Relaxed point defects in Li5TaO5 (C2/m)

Each is one defect in a periodic cell, named by the atoms that it adds and removes. Nearby atoms may have rearranged, and its site needn't be the most stable one. Unless it was free, the lattice is the bulk crystal's, which may come from another functional.

One O vacancy (Li40O39Ta8, charge +2), loosely relaxed in r2SCAN:
87
Lattice="9.7086 0 0.0067 1.8551 7.9852 -5.4887 -1.8551 7.9852 5.4887" pbc="T T T"
Li 4.375 7.982 -4.683
O 9.645 7.984 -4.554
O 7.536 6.005 -3.683
O 2.647 7.983 -3.66
O 7.537 9.959 -3.683
Li 3.052 6 -3.468
Li 7.749 7.983 -3.476
Li 3.054 9.966 -3.467
Ta 10.531 7.982 -2.948
Ta 0.947 3.985 -2.717
Ta 5.802 5.967 -2.735
O 5.845 7.982 -2.683
Ta 5.802 9.998 -2.735
Ta 0.948 11.98 -2.716
O 1.061 6.083 -2.492
O 1.063 9.88 -2.489
Li 3.935 7.982 -2.124
Li 3.7 3.946 -1.996
Li 3.7 12.019 -1.995
Li 8.53 5.97 -1.917
Li 8.53 9.996 -1.917
O 8.916 4.007 -1.774
O 4.05 6.047 -1.779
O 4.051 9.919 -1.777
O 8.918 11.959 -1.774
O 8.985 7.984 -1.738
O 6.69 1.994 -1.028
O 1.894 3.916 -0.983
O 6.734 5.944 -0.988
O 6.733 10.022 -0.989
O 1.894 12.049 -0.982
O 6.691 13.972 -1.028
Li 7.138 7.983 -0.856
Li 2.375 1.983 -0.841
Li 7.238 3.986 -0.822
Li 2.414 5.75 -0.849
Li 2.414 10.214 -0.849
Li 7.238 11.98 -0.824
Li 2.376 13.982 -0.842
Li 4.818 1.974 -0.014
Li 0.011 3.931 0.023
Li 4.874 5.993 -0.005
Li 4.872 9.972 -0.004
Li 0.011 12.033 0.023
Li 4.82 13.991 -0.016
Li 9.413 7.983 0.095
Li 7.249 2.045 0.757
Li 7.25 13.919 0.758
Li 2.508 3.925 0.879
Li 7.344 5.957 0.864
Li 7.344 10.008 0.863
Li 2.508 12.04 0.879
O 3.007 1.936 1.012
O 7.879 3.873 1.04
O 2.963 6.039 0.956
O 7.773 7.982 1.002
O 2.962 9.923 0.957
O 7.877 12.09 1.037
O 3.007 14.028 1.01
Li 2.614 7.981 1.121
O 0.767 7.982 1.684
O 0.817 3.944 1.809
O 5.659 5.946 1.785
O 5.659 10.017 1.784
O 0.817 12.021 1.81
Li 1.166 5.978 1.934
Li 1.166 9.987 1.935
Li 6.069 3.971 1.983
Li 6.019 7.982 1.953
Li 6.068 11.993 1.983
O 3.86 3.987 2.699
Ta 3.916 5.976 2.716
O 8.768 5.972 2.692
O 3.935 7.982 2.693
Ta 8.753 7.98 2.722
Ta 3.915 9.988 2.717
O 8.767 9.992 2.694
O 3.86 11.977 2.697
Li 6.653 5.97 3.5
Li 1.774 7.982 3.519
Li 6.652 9.994 3.5
O 2.176 6.016 3.662
O 7.038 7.982 3.692
O 2.175 9.95 3.664
O -0.015 7.982 4.455
Li 5.297 7.983 4.527
Li -1.741 7.983 5.388

One O vacancy (Li40O39Ta8, charge +1, atomic moments summing to 0.4 μB), relaxed in r2SCAN:
87
Lattice="9.7086 0 0.0067 1.8551 7.9852 -5.4887 -1.8551 7.9852 5.4887" pbc="T T T"
Li 4.359 7.982 -4.664
O 9.689 7.982 -4.516
O 7.532 5.997 -3.688
O 2.663 7.982 -3.668
O 7.532 9.967 -3.688
Li 3.046 5.993 -3.484
Li 7.82 7.982 -3.477
Li 3.047 9.972 -3.483
Ta 10.582 7.983 -2.841
Ta 0.94 3.985 -2.735
Ta 5.795 5.975 -2.738
O 5.818 7.982 -2.688
Ta 5.795 9.99 -2.737
Ta 0.94 11.98 -2.734
O 0.999 6.024 -2.617
O 1 9.941 -2.616
Li 3.828 7.983 -2.058
Li 3.687 3.965 -1.989
Li 3.687 11.999 -1.989
Li 8.527 5.97 -1.94
Li 8.527 9.996 -1.94
O 8.907 3.995 -1.783
O 4.049 6.004 -1.786
O 8.938 7.984 -1.759
O 4.049 9.962 -1.785
O 8.907 11.971 -1.783
O 6.701 1.987 -1.013
O 1.878 3.944 -0.991
O 6.729 5.957 -0.992
O 6.729 10.009 -0.991
O 1.878 12.022 -0.991
O 6.701 13.978 -1.013
Li 2.379 5.848 -0.858
Li 7.165 7.982 -0.855
Li 2.379 10.117 -0.858
Li 2.369 1.99 -0.84
Li 7.228 3.986 -0.833
Li 7.227 11.979 -0.833
Li 2.37 13.975 -0.84
Li 4.835 1.977 -0.005
Li 0.009 3.958 0.009
Li 4.859 5.984 -0.002
Li 4.859 9.98 -0.001
Li 0.009 12.006 0.009
Li 4.836 13.988 -0.006
Li 9.517 7.982 0.075
Li 7.296 2.025 0.797
Li 7.297 13.94 0.797
Li 2.507 3.958 0.863
Li 7.348 5.971 0.856
Li 7.348 9.994 0.856
Li 2.507 12.006 0.863
O 3.007 1.956 1.004
O 7.863 3.926 1.016
O 2.979 6.002 0.973
Li 2.568 7.982 0.999
O 7.812 7.982 0.998
O 2.979 9.961 0.973
O 7.863 12.038 1.016
O 3.007 14.008 1.003
O 0.818 3.97 1.798
O 5.663 5.964 1.788
O 0.79 7.981 1.75
O 5.663 9.999 1.788
O 0.818 11.994 1.798
Li 1.179 5.983 1.948
Li 1.178 9.981 1.949
Li 6.061 3.981 1.978
Li 6.028 7.982 1.961
Li 6.06 11.983 1.978
O 3.891 3.99 2.718
Ta 3.921 5.984 2.729
O 8.769 5.981 2.712
O 3.93 7.982 2.694
Ta 8.763 7.983 2.738
Ta 3.921 9.981 2.729
O 8.769 9.984 2.712
O 3.891 11.974 2.718
Li 6.656 5.978 3.505
Li 1.783 7.982 3.514
Li 6.656 9.987 3.505
O 2.182 6.006 3.68
O 7.036 7.982 3.694
O 2.181 9.959 3.68
O -0.018 7.983 4.479
Li 5.333 7.982 4.586
Li -1.788 7.982 5.435

One Li vacancy (Li39O40Ta8, charge -1), loosely relaxed in r2SCAN:
87
Lattice="9.7086 0 0.0067 1.8551 7.9852 -5.4887 -1.8551 7.9852 5.4887" pbc="T T T"
Li 4.226 7.989 -4.706
O 9.567 7.986 -4.413
O 7.512 5.97 -3.69
O 7.512 10.002 -3.691
O 2.692 7.983 -3.607
Li 3.028 6.018 -3.529
Li 7.882 7.987 -3.46
Li 3.021 9.954 -3.527
O 10.631 5.982 -2.76
Ta 10.642 7.987 -2.799
O 10.638 9.989 -2.766
Ta 0.928 3.994 -2.744
O 5.785 3.995 -2.74
Ta 5.775 5.994 -2.742
O 5.807 7.987 -2.722
Ta 5.772 9.979 -2.743
Li 3.663 3.997 -1.98
Li 8.527 6.009 -1.968
Li 8.522 9.966 -1.966
Li 3.662 11.978 -1.981
Li 3.632 7.986 -1.936
O 8.896 3.998 -1.783
O 4.04 5.984 -1.784
O 8.898 7.99 -1.766
O 4.038 9.991 -1.785
O 8.896 11.974 -1.783
O 6.725 1.992 -0.993
O 1.861 4.005 -0.995
O 6.708 5.984 -0.989
O 1.839 7.988 -0.992
O 6.706 9.991 -0.99
O 1.859 11.97 -0.996
O 6.725 13.981 -0.994
Li 2.357 1.979 -0.857
Li 2.357 13.997 -0.855
Li 7.217 3.995 -0.839
Li 2.347 6.01 -0.846
Li 7.242 7.987 -0.824
Li 2.345 9.965 -0.846
Li 7.217 11.979 -0.838
Li 4.856 1.975 0.002
Li 0.001 3.982 -0.001
Li 4.856 5.981 0.003
Li 0.002 7.988 -0.001
Li 4.855 9.994 0.002
Li 0.001 11.991 0
Li 4.855 13.998 0.004
Li 2.495 3.995 0.845
Li 2.469 7.987 0.83
Li 2.494 11.979 0.844
Li 7.353 1.977 0.862
Li 7.365 6.009 0.852
Li 7.364 9.965 0.852
Li 7.352 13.995 0.861
O 2.985 1.991 0.999
O 7.851 4.004 1.002
O 3.005 5.984 0.996
O 7.873 7.987 0.998
O 3.004 9.991 0.996
O 7.85 11.969 1.002
O 2.987 13.981 0.999
O 0.815 4 1.788
O 5.673 5.983 1.79
O 0.813 7.986 1.772
O 5.672 9.99 1.79
O 0.814 11.976 1.789
Li 6.079 7.987 1.942
Li 6.049 3.996 1.986
Li 1.188 6.008 1.973
Li 1.185 9.966 1.974
Li 6.048 11.977 1.987
Ta -0.927 3.992 2.744
O 3.927 3.994 2.746
Ta 3.937 5.994 2.749
O 3.904 7.986 2.728
Ta 3.937 9.98 2.749
O -0.925 5.984 2.77
Ta -0.933 7.988 2.804
O -0.92 9.991 2.768
Li 6.688 6.02 3.534
Li 1.829 7.987 3.466
Li 6.685 9.955 3.535
O 7.019 7.989 3.613
O 2.198 5.971 3.697
O 2.198 10.004 3.696
O 0.141 7.988 4.416
Li 5.484 7.987 4.71

One Ta vacancy (Li40O40Ta7, charge -5), loosely relaxed in r2SCAN:
87
Lattice="9.7086 0 0.0067 1.8551 7.9852 -5.4887 -1.8551 7.9852 5.4887" pbc="T T T"
Li 4.249 7.989 -4.75
O 9.228 7.981 -4.691
O 2.803 7.984 -3.756
O 7.513 5.873 -3.669
Li 10.707 7.972 -3.66
O 7.516 10.097 -3.666
Li 2.876 6.173 -3.49
Li 2.856 9.791 -3.478
Li 7.972 7.985 -3.427
Ta 5.782 6.006 -2.754
O 5.792 7.99 -2.772
Ta 5.781 9.972 -2.753
O 10.62 9.992 -2.752
O 5.78 3.993 -2.737
Ta 10.634 4.117 -2.743
O 10.625 5.982 -2.747
Ta 0.929 11.86 -2.747
Li 3.556 7.983 -2.087
Li 3.642 3.988 -2.008
Li 8.673 6.163 -2.043
Li 8.669 9.808 -2.042
Li 3.643 11.981 -2.011
O 8.9 3.978 -1.773
O 4.049 5.888 -1.835
O 8.731 7.985 -1.755
O 4.05 10.082 -1.836
O 8.9 11.996 -1.774
Li 0.728 7.991 -1.401
O 6.712 2.1 -1.02
O 1.866 3.966 -0.997
O 6.633 5.975 -0.964
O 6.635 9.996 -0.964
O 1.866 12.001 -0.996
O 6.71 13.867 -1.021
Li 2.331 1.954 -0.875
Li 2.328 14.019 -0.877
Li 7.234 4.034 -0.835
Li 2.43 6.124 -0.835
O 2.357 7.988 -0.77
Li 2.435 9.85 -0.831
Li 7.234 11.936 -0.836
Li 7.292 7.985 -0.749
Li 4.892 1.969 0.022
Li 9.709 3.999 0.002
Li 4.835 6.02 -0.029
Li 4.838 9.952 -0.029
Li 9.708 11.974 0.002
Li 4.884 14.001 0.021
Li 7.319 1.84 0.847
Li 2.479 3.954 0.832
Li 2.479 12.017 0.831
Li 7.312 14.123 0.839
O 3.077 2.023 0.949
Li 7.379 6.035 0.86
Li 7.382 9.937 0.861
O 7.853 4.049 0.994
O 3.015 5.881 1.021
Li 2.506 7.986 0.962
O 3.018 10.093 1.02
O 7.852 11.926 0.993
O 3.071 13.946 0.952
O 7.728 7.984 1.073
O 0.811 4.005 1.768
O 5.664 5.988 1.788
O 0.842 7.985 1.835
O 5.667 9.983 1.789
O 0.812 11.963 1.77
Li 6.078 4.006 1.997
Li 1.126 6.021 1.954
Li 6.066 7.986 1.989
Li 1.13 9.95 1.953
Li 6.078 11.966 1.999
O 3.92 3.996 2.747
Ta 3.938 5.953 2.749
Ta -0.928 7.983 2.746
O 3.925 7.981 2.738
Ta 3.937 10.013 2.747
O -0.915 5.987 2.758
O -0.917 9.983 2.754
Li 6.737 6.025 3.54
Li 1.806 7.986 3.49
Li 6.739 9.947 3.539
O 7.017 7.987 3.635
O 2.197 5.987 3.693
O 2.198 9.985 3.694
O 0.152 7.988 4.401
Li 5.388 7.986 4.556

One Ta vacancy (Li40O40Ta7, charge -4, atomic moments summing to 0.8 μB), loosely relaxed in r2SCAN:
87
Lattice="9.7086 0 0.0067 1.8551 7.9852 -5.4887 -1.8551 7.9852 5.4887" pbc="T T T"
Li 4.228 7.987 -4.74
O 9.498 7.987 -4.567
O 7.545 5.958 -3.683
O 2.726 7.987 -3.678
O 7.545 10.012 -3.685
Li 2.826 6.134 -3.474
Li 2.828 9.84 -3.475
Li 8.078 7.986 -3.395
Li 10.613 7.986 -2.932
Ta 0.933 4.057 -2.762
Ta 5.793 6.006 -2.764
Ta 5.794 9.963 -2.764
Ta 0.933 11.913 -2.761
O 0.946 5.923 -2.712
O 5.79 7.984 -2.688
O 0.948 10.048 -2.705
Li 3.642 3.989 -2.028
Li 8.728 6.146 -2.028
Li 3.593 7.985 -1.998
Li 8.729 9.823 -2.028
Li 3.642 11.981 -2.027
O 8.895 3.942 -1.794
O 4.041 5.922 -1.843
O 4.041 10.049 -1.844
O 8.895 12.03 -1.795
O 8.847 7.984 -1.691
O 6.705 2.017 -1.041
O 1.875 3.905 -1.015
O 6.653 5.944 -0.986
O 6.655 10.026 -0.987
O 1.875 12.069 -1.016
O 6.705 13.956 -1.039
Li 2.365 1.952 -0.889
Li 7.236 4.004 -0.854
Li 2.318 6.104 -0.945
O 2.121 7.984 -0.891
Li 2.317 9.864 -0.947
Li 7.237 11.967 -0.854
Li 2.367 14.02 -0.887
Li 7.273 7.984 -0.816
Li 0.335 7.985 -0.309
Li 4.903 1.946 -0.011
Li 9.709 3.951 -0.017
Li 4.833 5.962 -0.047
Li 4.832 10.008 -0.049
Li 9.71 12.019 -0.017
Li 4.905 14.025 -0.009
Li 2.484 3.951 0.805
Li 7.384 6.011 0.838
Li 7.383 9.96 0.836
Li 2.485 12.021 0.805
Li 7.421 1.869 0.873
O 3.078 1.972 0.943
Li 2.558 7.985 0.872
O 3.079 14.002 0.944
Li 7.423 14.104 0.876
O 7.85 3.999 0.97
O 3.007 5.913 0.961
O 7.743 7.985 1.011
O 3.007 10.056 0.96
O 7.849 11.97 0.971
O 0.82 4.01 1.746
O 0.809 7.984 1.689
O 0.82 11.96 1.746
O 5.669 5.976 1.758
O 5.668 9.994 1.757
Li 1.138 6.002 1.918
Li 6.05 7.986 1.933
Li 1.139 9.967 1.917
Li 6.079 3.974 1.976
Li 6.078 11.997 1.976
O 3.894 7.986 2.624
O 3.94 3.988 2.704
Ta 3.931 5.969 2.7
O 8.783 6.012 2.678
Ta 8.756 7.985 2.723
Ta 3.93 10.003 2.7
O 8.785 9.959 2.682
O 3.938 11.982 2.703
Li 1.797 7.984 3.403
Li 6.709 6.023 3.5
Li 6.709 9.949 3.499
O 2.198 5.993 3.648
O 7.009 7.987 3.592
O 2.198 9.976 3.647
O 0.141 7.986 4.369
Li 5.466 7.985 4.648

One interstitial O atom (Li40O41Ta8, charge -1, atomic moments summing to 0.8 μB), loosely relaxed in r2SCAN:
89
Lattice="9.7086 0 0.0067 1.8551 7.9852 -5.4887 -1.8551 7.9852 5.4887" pbc="T T T"
Li 4.33 7.972 -4.647
O 9.708 7.973 -4.483
O 7.518 5.99 -3.689
O 2.658 7.981 -3.697
O 7.509 9.983 -3.694
Li 3.046 5.99 -3.497
Li 7.901 7.968 -3.489
Li 3.034 9.968 -3.506
O 5.791 3.993 -2.718
Ta 10.625 3.99 -2.722
O 0.918 5.99 -2.678
Ta 5.793 5.989 -2.732
O 5.791 7.986 -2.718
Ta 10.626 7.992 -2.722
Ta 5.774 9.983 -2.739
O 10.63 9.98 -2.734
Li 3.645 4.008 -1.969
Li 3.647 7.972 -1.968
Li 8.519 9.997 -1.971
Li 3.652 11.997 -1.989
O 8.881 3.921 -1.816
O 4.04 5.991 -1.797
O 8.878 8.056 -1.815
O 4.043 9.982 -1.783
O 8.897 11.984 -1.782
Li 8.625 5.989 -1.676
O 6.702 1.968 -0.989
O 1.883 3.953 -1.01
O 6.69 5.989 -0.973
O 1.884 8.026 -1.009
O 6.703 10.012 -0.99
O 1.844 11.993 -0.994
O 6.7 13.975 -0.992
Li 2.36 13.975 -0.859
Li 2.353 1.989 -0.845
Li 7.215 3.968 -0.835
Li 2.239 5.99 -0.815
Li 7.212 8.011 -0.835
Li 2.353 9.99 -0.845
Li 7.225 11.993 -0.83
Li 4.848 1.987 0.006
Li 9.702 4.134 0.009
Li 4.849 5.99 0.004
O 9.702 5.99 0.01
Li 9.703 7.846 0.009
Li 4.848 9.993 0.006
Li 9.703 11.991 0.009
Li 4.848 13.975 0.006
Li 9.702 15.96 0.009
Li 2.484 3.969 0.845
Li 7.461 5.99 0.824
Li 2.486 8.011 0.845
Li 2.473 11.994 0.842
Li 7.344 1.989 0.857
Li 7.344 9.991 0.856
Li 7.339 13.976 0.87
O 2.995 1.969 1.001
O 7.813 3.953 1.022
O 3.01 5.989 0.983
O 7.812 8.026 1.02
O 2.994 10.012 1.001
O 7.853 11.993 1.006
O 2.996 13.975 1.003
Li 1.074 5.99 1.687
O 0.818 3.923 1.826
O 5.657 5.989 1.807
O 0.82 8.058 1.825
O 5.655 9.981 1.795
O 0.8 11.985 1.791
Li 6.051 4.007 1.979
Li 6.05 7.972 1.979
Li 1.179 9.998 1.983
Li 6.045 11.997 2
Ta -0.923 3.982 2.733
O 3.907 3.995 2.73
Ta 3.901 5.991 2.743
O 8.779 5.987 2.689
Ta -0.923 7.995 2.734
O 3.906 7.986 2.731
Ta 3.919 9.981 2.75
O 8.774 9.988 2.754
Li 6.65 5.99 3.507
Li 1.796 7.967 3.5
Li 6.663 9.966 3.517
O 2.182 5.99 3.702
O 7.041 7.98 3.707
O 2.188 9.984 3.705
O -0.011 7.972 4.497
Li 5.369 7.972 4.658

One interstitial Ta atom (Li40O40Ta9, charge +5), loosely relaxed in r2SCAN:
89
Lattice="9.7086 0 0.0067 1.8551 7.9852 -5.4887 -1.8551 7.9852 5.4887" pbc="T T T"
Li 4.356 7.927 -4.644
O 9.688 7.918 -4.415
O 7.635 5.922 -3.69
O 2.675 7.934 -3.676
Li 3.147 6.011 -3.56
Li 2.881 9.974 -3.452
Li 8.007 7.776 -3.427
O 6.005 8.053 -2.952
Ta 5.911 5.988 -2.778
O 5.937 3.993 -2.683
Ta 0.964 7.956 -2.701
O 0.957 9.96 -2.715
Ta 10.598 11.963 -2.699
Ta 5.814 9.921 -2.552
O 1.007 5.944 -2.497
Li 3.844 4.132 -2.201
Li 3.678 11.977 -2.074
Li 3.657 7.995 -1.985
Li 8.617 5.939 -1.871
O 4.178 6.073 -1.849
O 8.992 3.91 -1.701
O 8.941 8.007 -1.746
O 4.103 9.919 -1.711
Li 8.753 9.966 -1.727
O 8.883 11.955 -1.744
O 4.235 2.538 -1.184
Li 2.119 1.833 -0.991
O 6.845 1.792 -1.018
O 6.792 6.046 -1
Li 2.565 6.17 -1.047
O 1.938 8.001 -0.951
O 6.854 10.011 -1.014
O 1.879 11.951 -1.009
O 6.702 13.879 -1.037
O 2.098 3.902 -0.883
Li 7.165 4.021 -0.829
Li 7.331 7.926 -0.778
Li 2.31 9.983 -0.828
Li 7.294 11.984 -0.759
Li 2.386 13.929 -0.775
Li 5.267 1.42 -0.109
Li 5.051 6.141 -0.065
Li 0.04 7.949 0.033
Li 0.079 12.041 0.014
Li 4.854 13.862 0.001
Li 0.059 15.907 0.03
Li 9.358 3.657 0.121
Li 4.671 9.995 0.124
Ta 3.535 3.495 0.448
Li 1.408 5.07 0.368
O 3.229 5.511 0.772
Li 2.516 11.975 0.805
Li 7.378 13.948 0.835
Li 7.363 2.004 0.871
Li 7.4 5.977 0.88
Li 2.48 8.12 0.909
Li 7.386 9.956 0.887
O 2.615 2.013 1.049
O 7.761 3.922 1.046
O 7.873 8.042 1.036
O 3.09 13.922 0.998
O 7.892 11.965 1.074
O 2.921 10.028 1.164
O 5.2 2.462 1.366
O 0.716 4.073 1.718
O 5.658 6.046 1.817
O 0.835 7.874 1.798
Li 1.072 10.001 1.849
O 5.65 9.952 1.802
O 0.841 12.009 1.806
Li 6.104 4.068 1.995
Li 6.123 7.965 1.98
Li 6.09 11.98 2.045
Li 0.906 5.981 2.289
O 3.743 3.937 2.609
O 3.702 7.972 2.734
Ta -0.897 11.977 2.734
Ta 3.944 6 2.783
O 8.72 5.972 2.764
Ta -0.917 7.96 2.757
O -0.774 9.976 2.825
Ta 4.036 10.02 2.79
Li 6.726 5.986 3.51
Li 1.798 7.786 3.481
Li 6.733 9.918 3.571
O 2.186 5.916 3.651
O 7.092 7.964 3.734
O 0.097 7.934 4.482
Li 5.508 7.917 4.712

One interstitial Ta atom (Li40O40Ta9, charge +4, atomic moments summing to 0.5 μB), loosely relaxed in r2SCAN:
89
Lattice="9.7086 0 0.0067 1.8551 7.9852 -5.4887 -1.8551 7.9852 5.4887" pbc="T T T"
Li 4.384 7.902 -4.634
O 9.769 7.891 -4.434
O 7.576 5.977 -3.682
O 2.717 7.909 -3.652
O 7.521 9.944 -3.658
Li 3.157 5.973 -3.486
Li 7.957 7.955 -3.51
Li 3 9.824 -3.381
O 1.042 9.974 -2.815
O 5.87 3.978 -2.655
Ta 5.847 5.95 -2.722
Ta 0.983 7.952 -2.698
O 5.804 7.984 -2.736
Ta 10.58 11.956 -2.698
Ta 5.885 9.88 -2.595
O 0.982 5.931 -2.434
Li 8.509 6.036 -2.016
Li 3.762 7.985 -1.952
Li 8.586 9.946 -1.957
Li 3.85 3.98 -1.906
O 4.135 6.016 -1.776
O 8.952 8.02 -1.757
O 4.103 10.01 -1.769
Li 3.704 11.965 -1.77
O 8.937 11.956 -1.752
O 9.052 3.977 -1.628
Li 2.392 1.808 -0.984
O 6.802 1.936 -0.975
O 6.815 6 -0.987
O 1.934 8.046 -0.959
O 6.785 10.042 -0.952
O 1.91 11.965 -1.03
O 6.782 13.905 -0.976
O 2.026 3.977 -0.933
Li 2.532 6.217 -0.946
Li 7.185 4 -0.833
Li 7.312 7.907 -0.775
Li 2.409 9.97 -0.806
Li 7.307 11.972 -0.764
Li 2.411 13.958 -0.805
Li 0.427 5.177 -0.549
Li 4.995 2.063 -0.033
Li 5.041 5.859 -0.035
Li 0.055 8.114 0.041
Li 0.159 11.99 -0.001
Li 0.07 15.86 0.029
Li 9.298 3.258 0.131
Li 4.827 9.985 0.088
Li 4.834 13.955 0.068
Ta 2.713 3.951 0.842
Li 7.316 1.909 0.902
Li 7.405 5.972 0.883
Li 2.539 8.049 0.885
Li 7.372 9.924 0.88
Li 2.568 11.965 0.87
Li 7.351 13.991 0.854
O 2.932 2.027 0.994
O 7.813 3.921 1.042
O 2.921 5.902 0.989
O 7.901 8.014 1.03
O 3.058 10.014 1.03
O 7.882 12.001 1.039
O 3.065 13.928 1.022
O 0.853 4.002 1.564
O 5.678 5.966 1.819
O 0.862 7.981 1.822
O 5.725 9.973 1.82
O 0.864 11.994 1.822
Li 6.004 3.964 1.861
Li 6.101 7.976 1.96
Li 1.283 9.96 1.994
Li 6.045 11.963 2.038
Li 1.149 6.071 2.107
O 3.854 3.971 2.544
Ta -0.883 11.924 2.649
O -0.861 5.945 2.673
O 3.938 7.954 2.704
Ta -0.881 7.95 2.759
O -0.841 9.984 2.843
Ta 3.988 9.988 2.777
Ta 4.025 6.06 2.862
Li 6.732 5.993 3.514
Li 1.87 7.965 3.543
Li 6.702 9.91 3.502
O 2.252 5.932 3.719
O 7.097 7.938 3.715
O 2.256 9.927 3.708
O 0.057 7.91 4.504
Li 5.473 8.01 4.715

O in place of one Li atom (Li39O41Ta8, charge +1), loosely relaxed in r2SCAN:
88
Lattice="9.7086 0 0.0067 1.8551 7.9852 -5.4887 -1.8551 7.9852 5.4887" pbc="T T T"
O 9.831 7.986 -4.769
Li 4.245 7.985 -4.695
O 7.524 6.037 -3.712
O 7.523 9.934 -3.711
Li 3.031 6.001 -3.545
O 2.734 7.984 -3.532
Li 3.031 9.969 -3.546
Li 7.709 7.986 -3.403
O 10.613 6.015 -2.818
O 10.614 9.956 -2.817
Ta 5.778 5.986 -2.749
O 5.788 7.985 -2.703
Ta 5.777 9.984 -2.749
Ta 1.047 7.985 -2.648
Li 3.644 3.999 -1.976
Li 8.524 6.005 -2.004
Li 8.524 9.966 -2.004
Li 3.643 11.971 -1.976
Li 3.782 7.985 -1.935
O 8.905 7.986 -1.859
O 8.892 4.021 -1.793
O 4.051 5.974 -1.782
O 4.05 9.996 -1.781
O 8.893 11.95 -1.794
O 6.696 2.02 -0.988
O 1.851 4.026 -1.007
O 6.717 5.995 -0.997
O 6.716 9.976 -0.997
O 1.851 11.945 -1.006
O 6.696 13.95 -0.989
Li 2.341 1.997 -0.853
O 1.833 7.985 -0.932
Li 2.341 13.975 -0.853
Li 7.214 4.031 -0.841
Li 2.398 5.944 -0.816
Li 7.194 7.985 -0.84
Li 2.398 10.026 -0.815
Li 7.214 11.939 -0.842
Li 4.827 2.015 0.003
Li 9.703 3.996 0.002
Li 4.886 5.964 0.001
Li 9.656 7.985 -0.011
Li 4.885 10.007 0.002
Li 9.703 11.974 0.002
Li 4.827 13.955 0.002
Li 7.368 2.048 0.826
Li 2.49 3.975 0.839
Li 2.49 11.995 0.84
Li 7.369 13.923 0.825
Li 7.351 5.999 0.867
Li 2.543 7.985 0.875
Li 7.351 9.972 0.868
O 2.981 1.991 0.997
O 7.84 4.02 1.004
O 3.006 6.005 0.997
O 3.006 9.965 0.997
O 7.84 11.951 1.003
O 2.981 13.978 0.998
O 7.815 7.985 1.078
O 0.802 4.011 1.791
O 5.679 6.018 1.814
O 0.818 7.986 1.754
O 5.679 9.952 1.814
O 0.802 11.958 1.792
Li 5.971 7.986 1.869
Li 6.04 3.988 1.977
Li 1.233 5.948 1.959
Li 1.234 10.023 1.96
Li 6.04 11.983 1.977
O 3.963 3.986 2.706
Ta 8.769 3.989 2.745
Ta -0.801 7.985 2.749
O 3.964 11.985 2.707
Ta 8.769 11.982 2.745
Ta 3.935 5.964 2.75
O 8.739 6.006 2.812
O 3.931 7.985 2.802
Ta 3.935 10.007 2.751
O 8.738 9.965 2.812
Li 1.898 7.986 3.522
Li 6.67 5.944 3.565
Li 6.67 10.024 3.566
O 2.187 5.964 3.682
O 2.188 10.009 3.683
O 6.939 7.984 3.892
O 0.146 7.987 4.41
Li 5.059 7.985 4.514
O 7.329 8.002 5.343

O in place of one Li atom (Li39O41Ta8, charge +3), loosely relaxed in r2SCAN:
88
Lattice="9.7086 0 0.0067 1.8551 7.9852 -5.4887 -1.8551 7.9852 5.4887" pbc="T T T"
O 9.886 7.986 -4.849
Li 4.244 7.987 -4.694
O 7.523 6.042 -3.714
O 7.522 9.928 -3.712
Li 3.027 5.999 -3.551
Li 3.026 9.97 -3.551
O 2.728 7.982 -3.541
Li 7.695 7.986 -3.387
O 10.594 6.018 -2.853
O 10.598 9.954 -2.851
Ta 5.774 5.978 -2.75
O 5.779 7.984 -2.712
Ta 5.772 9.993 -2.749
Ta 1.071 7.989 -2.605
Li 3.656 3.998 -1.964
Li 8.534 6.014 -2.009
Li 8.533 9.958 -2.006
Li 3.655 11.972 -1.964
Li 3.797 7.984 -1.943
O 8.915 7.986 -1.861
O 8.888 4.034 -1.799
O 4.056 5.97 -1.782
O 4.053 10 -1.783
O 8.888 11.937 -1.799
O 6.713 2.003 -0.982
O 1.845 4.033 -1.011
O 6.717 6.008 -0.994
O 6.715 9.963 -0.993
O 1.845 11.942 -1.011
O 6.713 13.968 -0.983
O 1.851 7.984 -0.914
Li 7.204 11.929 -0.851
Li 2.339 1.999 -0.848
Li 7.204 4.041 -0.849
Li 2.415 5.94 -0.805
Li 7.207 7.986 -0.834
Li 2.412 10.031 -0.806
Li 2.338 13.972 -0.847
Li 4.818 2.012 0.011
Li 9.697 4.014 -0.003
Li 4.892 5.953 0.002
Li 9.651 7.986 -0.01
Li 4.891 10.016 0.001
Li 9.697 11.956 -0.002
Li 4.819 13.957 0.011
Li 7.349 2.109 0.841
Li 2.485 3.974 0.834
Li 2.483 11.995 0.834
Li 7.35 13.863 0.84
Li 7.358 6.003 0.869
Li 2.579 7.985 0.888
Li 7.357 9.968 0.869
O 2.978 2.002 0.999
O 7.841 4.036 0.999
O 3.01 5.987 1.004
O 3.009 9.983 1.004
O 7.841 11.935 0.999
O 2.978 13.965 0.999
O 7.824 7.985 1.085
O 0.845 7.986 1.747
O 0.793 4.019 1.793
O 5.682 6.021 1.82
Li 5.959 7.985 1.815
O 5.681 9.949 1.821
O 0.793 11.952 1.794
Li 6.018 3.983 1.977
Li 1.243 5.941 1.952
Li 1.243 10.031 1.953
Li 6.018 11.987 1.976
O 3.985 3.992 2.732
Ta 8.765 3.989 2.749
Ta 3.933 5.962 2.737
Ta -0.765 7.986 2.722
Ta 3.932 10.007 2.737
O 3.986 11.979 2.732
Ta 8.765 11.979 2.747
O 8.704 6.014 2.832
O 3.928 7.985 2.791
O 8.705 9.957 2.832
Li 6.672 5.896 3.54
Li 1.908 7.985 3.546
Li 6.671 10.074 3.541
O 2.199 5.966 3.692
O 2.199 10.007 3.692
O 6.924 7.986 3.975
O 0.134 7.987 4.411
Li 4.992 7.983 4.501
O 7.3 8.001 5.325
